Relaxed structures: Ag3Sn with Zn on 2 of 18 Ag sites and Al on 3 of 6 Sn sites

The cell and atoms relaxed within their starting symmetry. The learned potential PET-MAD chose the sites of any additives.

The crystal (Ag16Al3Sn3Zn2), relaxed in r2SCAN:
24
Lattice="6.9055 -0.0016 0.0077 3.1715 6.8193 0.0126 0.5685 1.5643 8.9404" pbc="T T T"
Ag 4.388 4.985 0.373
Ag 2.062 3.132 0.656
Al 6.194 2.874 0.99
Ag 4.014 0.969 1.34
Zn 1.271 0.702 1.816
Al 9.136 5.627 2.019
Ag 6.382 5.291 2.47
Ag 4.026 3.474 2.728
Zn 8.206 3.18 3.233
Ag 5.98 1.363 3.313
Al 3.159 1.062 3.957
Ag 4.116 6.086 4.07
Ag 8.198 5.766 4.617
Sn 5.97 3.889 4.979
Ag 3.069 3.573 5.398
Ag 0.935 1.732 5.57
Ag 5.005 1.46 6.167
Ag 5.976 6.466 6.402
Sn 3.108 6.143 6.938
Ag 7.775 4.295 7.268
Ag 4.999 4.02 7.83
Sn 2.778 2.147 7.991
Ag 6.844 1.904 8.64
Ag 7.813 6.804 8.737
